Relaxed surfaces of Ti5VC3 (C2/m)

Miller indices refer to the conventional cell with roughly a = 9.3 Å, b = 7.1 Å, c = 7.6 Å, beta = 114.2°. A slab's termination, or an adsorbate's site, needn't be the most stable one. Unless it was free, the lattice is the bulk crystal's, which may come from another functional.

A (51-2) slab (36 C, 60 Ti and 12 V atoms), relaxed in r2SCAN:
108
Lattice="7.9355 0 0 -0.9359 16.0952 0 0 0 24.7943" pbc="T T F"
Ti 6.821 1.697 7.431
Ti 1.284 7.165 7.517
Ti 3.676 12.559 7.529
Ti 0.526 4.29 7.808
C 2.283 5.29 7.766
Ti 2.913 9.637 7.786
C 4.62 10.679 7.828
C -0.931 16.045 7.79
C 5.113 2.594 7.925
C 1.868 13.257 7.941
V 5.341 15.06 7.905
Ti 3.976 6.414 8.094
C -0.406 8.072 8.089
Ti 6.311 11.797 8.111
V 1.573 1.081 8.361
Ti 3.302 3.564 8.464
Ti 0.076 14.314 8.465
Ti 5.692 9.011 8.574
Ti 4.557 1.079 9.205
Ti 6.934 6.483 9.284
Ti 1.307 11.823 9.266
Ti 5.995 3.598 9.504
Ti 2.71 14.325 9.549
C 5.051 7.327 9.63
V 0.489 9.01 9.559
C -0.561 12.691 9.645
C 2.72 1.981 9.725
C -0.122 4.624 9.724
C 2.275 10.004 9.689
C 4.553 15.345 9.675
Ti 7.368 0.292 9.885
Ti 1.752 5.633 9.89
V 4.078 11.021 9.913
Ti 3.186 8.157 10.189
Ti 5.526 13.534 10.198
Ti 0.851 2.821 10.254
Ti 2.124 0.339 10.941
Ti 4.464 5.696 10.873
Ti 6.791 11.049 10.866
V 3.661 2.9 11.301
Ti 5.938 8.221 11.338
Ti 0.338 13.596 11.32
C 0.281 1.22 11.527
C 5.437 3.921 11.502
C 2.636 6.578 11.5
C -0.158 9.268 11.476
C 4.978 11.951 11.513
C 2.145 14.642 11.571
V 7.225 4.916 11.679
Ti 1.667 10.283 11.68
Ti 3.981 15.642 11.676
Ti 6.379 2.096 12.038
Ti 0.777 7.442 12.015
Ti 3.12 12.82 12.047
Ti 2.068 4.974 12.747
Ti 4.411 10.352 12.78
Ti 6.744 15.697 12.756
Ti 1.207 2.151 13.119
Ti 3.521 7.511 13.114
V 5.898 12.877 13.115
C 3.043 3.152 13.224
C 5.843 0.478 13.267
C 0.21 5.843 13.282
C 5.346 8.526 13.319
C 2.552 11.215 13.295
C -0.249 13.872 13.292
Ti 4.85 4.198 13.474
Ti 7.185 9.573 13.457
V 1.527 14.893 13.494
Ti 4 1.359 13.853
Ti 6.332 6.744 13.929
Ti 0.723 12.098 13.921
Ti 4.337 14.973 14.54
Ti 7.597 4.26 14.596
Ti 2.002 9.637 14.605
Ti 6.691 1.407 14.909
V 1.11 6.772 14.881
Ti 3.436 12.16 14.904
C 0.635 2.449 15.119
C 5.749 5.103 15.15
C 2.913 7.79 15.105
C 5.31 13.169 15.07
C 2.468 15.813 15.069
Ti 2.478 3.469 15.245
V 4.699 8.784 15.235
C 0.137 10.467 15.164
Ti -0.807 14.195 15.291
Ti 3.881 5.971 15.528
Ti 6.19 11.311 15.511
Ti 1.567 0.619 15.589
Ti -0.504 8.783 16.22
Ti 5.111 3.479 16.329
Ti 1.885 14.23 16.331
V 4.551 0.618 16.434
Ti 6.813 5.996 16.684
C 5.594 9.721 16.706
Ti 1.212 11.379 16.7
V -0.153 2.734 16.889
C 3.32 4.537 16.853
C 0.074 15.199 16.869
C 6.118 1.748 17.004
C 0.568 7.114 16.966
Ti 2.275 8.157 17.009
C 2.905 12.504 17.028
Ti 4.662 13.503 16.986
Ti 1.512 5.234 17.265
Ti 3.904 10.629 17.278
Ti 7.238 0.002 17.363
